Relaxed structures: I4/mmm Sm2O2Te(101) on Fd-3m Si(111)

2 cells of Sm2O2Te(101) on 4 of Si(111), with [010] along [10-1]; the film is strained by +0.1% and −3.8% in the plane and +2.7% along its normal. The learned potential PET-MAD placed the film on the substrate, for up to three pairs of terminations. DFT then relaxed up to 6 Å on each side of the interface, with the rest of the substrate held and the rest of the film rigid, and the same atoms of each slab alone.

The interface (4 H, 20 O, 64 Si, 20 Sm and 10 Te atoms), relaxed in r2SCAN+rVV10:
118
Lattice="3.8403 0 0 0 13.3032 0 0 0 57.6" pbc="T T F"
H 0.012 0.006 6.833
H 1.932 3.332 6.833
H 0.012 6.657 6.833
H 1.932 9.983 6.833
Si 0.009 0.004 8.327
Si 1.929 3.33 8.327
Si 0.009 6.655 8.327
Si 1.929 9.981 8.327
Si 1.928 1.111 9.083
Si 0.008 4.437 9.083
Si 1.928 7.763 9.083
Si 0.008 11.088 9.083
Si 1.929 1.112 11.432
Si 0.009 4.438 11.432
Si 1.929 7.764 11.432
Si 0.009 11.09 11.432
Si 0.01 2.22 12.211
Si 1.93 5.546 12.211
Si 0.01 8.872 12.211
Si 1.93 12.198 12.211
Si 0 2.217 14.558
Si 1.92 5.543 14.558
Si 0 8.869 14.558
Si 1.92 12.195 14.558
Si 0 0 15.342
Si 1.92 3.326 15.342
Si 0 6.652 15.342
Si 1.92 9.977 15.342
Si 0 0 17.694
Si 1.92 3.326 17.694
Si 0 6.652 17.694
Si 1.92 9.977 17.694
Si 1.92 1.109 18.478
Si 0 4.434 18.478
Si 1.92 7.76 18.478
Si 0 11.086 18.478
Si 1.92 1.109 20.829
Si 0 4.434 20.829
Si 1.92 7.76 20.829
Si 0 11.086 20.829
Si 0 2.217 21.613
Si 1.92 5.543 21.613
Si 0 8.869 21.613
Si 1.92 12.195 21.613
Si 0 2.217 23.965
Si 1.92 5.543 23.965
Si 0 8.869 23.965
Si 1.92 12.195 23.965
Si 0 0 24.749
Si 1.92 3.326 24.749
Si 0 6.652 24.749
Si 1.92 9.977 24.749
Si 3.839 0.019 27.14
Si 1.919 3.3 27.1
Si 3.839 6.648 27.092
Si 1.919 9.969 27.105
Si 3.839 4.428 27.825
Si 1.919 7.751 27.87
Si 3.839 11.085 27.86
Si 1.918 1.114 27.988
Si 3.837 4.444 30.165
Si 1.917 7.736 30.233
Si 3.837 11.095 30.209
Si 1.915 1.066 30.397
Si 3.837 8.845 30.841
Si 1.917 5.538 30.967
Si 3.835 2.273 31.102
Si 1.917 12.132 31.105
O 3.832 2.657 32.763
Sm 1.911 3.773 33.428
Sm 3.829 10.466 33.413
O 1.909 9.372 33.651
Te 3.83 5.984 34.657
Te 1.908 12.822 34.763
O 1.909 2.948 35.502
O 3.829 9.715 35.579
Sm 1.909 8.582 35.764
Sm 3.829 1.78 36.079
Sm 1.909 4.713 37.144
Sm 3.829 11.314 37.153
O 3.829 3.52 37.523
O 1.908 10.176 37.53
Te 1.91 0.508 38.47
Te 3.831 7.16 38.47
O 1.908 4.162 39.434
O 3.828 10.813 39.434
Sm 3.828 3.165 39.829
Sm 1.908 9.816 39.829
Sm 1.908 5.703 41.03
Sm 3.828 12.355 41.03
O 3.828 4.706 41.424
O 1.908 11.357 41.424
Te 1.91 1.708 42.381
Te 3.831 8.36 42.381
O 1.908 5.362 43.345
O 3.828 12.014 43.345
Sm 3.828 4.365 43.74
Sm 1.908 11.017 43.74
Sm 3.828 0.251 44.941
Sm 1.908 6.903 44.941
O 3.828 5.906 45.335
O 1.908 12.558 45.335
Te 1.91 2.908 46.292
Te 3.831 9.56 46.292
O 1.909 6.521 47.161
O 3.829 13.173 47.161
Sm 3.829 5.403 47.486
Sm 1.908 12.055 47.486
Sm 3.829 1.498 48.767
Sm 1.909 8.149 48.767
O 1.909 0.429 48.983
O 3.829 7.081 48.983
Te 1.908 4.001 49.976
Te 3.829 10.653 49.976
O 3.829 0.706 50.961
Sm 3.829 6.363 50.958
O 1.908 7.357 50.961
Sm 1.909 13.015 50.958

The strained slab of I4/mmm Sm2O2Te(101) alone (20 O, 20 Sm and 10 Te atoms), relaxed in r2SCAN+rVV10:
50
Lattice="3.8403 0 0 0 13.3032 0 0 0 30.24" pbc="T T F"
O 3.82 2.656 6.337
Sm 1.899 3.724 6.316
O 1.9 9.306 6.338
Sm 3.82 10.375 6.316
Te 3.819 6.075 7.386
Te 1.899 12.726 7.386
O 1.9 3.02 8.356
O 3.82 9.671 8.357
Sm 3.82 1.867 8.604
Sm 1.9 8.518 8.604
Sm 1.9 4.716 9.921
Sm 3.82 11.367 9.921
O 3.82 3.535 10.265
O 1.9 10.187 10.265
Te 1.902 0.506 11.204
Te 3.822 7.158 11.204
O 1.899 4.16 12.168
O 3.819 10.812 12.168
Sm 3.819 3.163 12.563
Sm 1.899 9.815 12.563
Sm 1.899 5.701 13.765
Sm 3.82 12.353 13.765
O 3.82 4.704 14.159
O 1.9 11.356 14.159
Te 1.902 1.706 15.115
Te 3.822 8.358 15.115
O 1.899 5.36 16.079
O 3.819 12.012 16.079
Sm 3.819 4.363 16.474
Sm 1.899 11.015 16.474
Sm 3.82 0.249 17.676
Sm 1.899 6.901 17.676
O 3.82 5.904 18.07
O 1.9 12.556 18.07
Te 1.902 2.906 19.026
Te 3.822 9.558 19.026
O 1.9 6.519 19.896
O 3.82 13.171 19.896
Sm 3.82 5.402 20.22
Sm 1.9 12.053 20.22
Sm 3.821 1.496 21.501
Sm 1.901 8.147 21.501
O 1.901 0.427 21.718
O 3.821 7.079 21.718
Te 1.9 3.999 22.711
Te 3.82 10.651 22.711
O 3.82 0.704 23.695
Sm 3.821 6.361 23.692
O 1.9 7.355 23.695
Sm 1.9 13.013 23.692
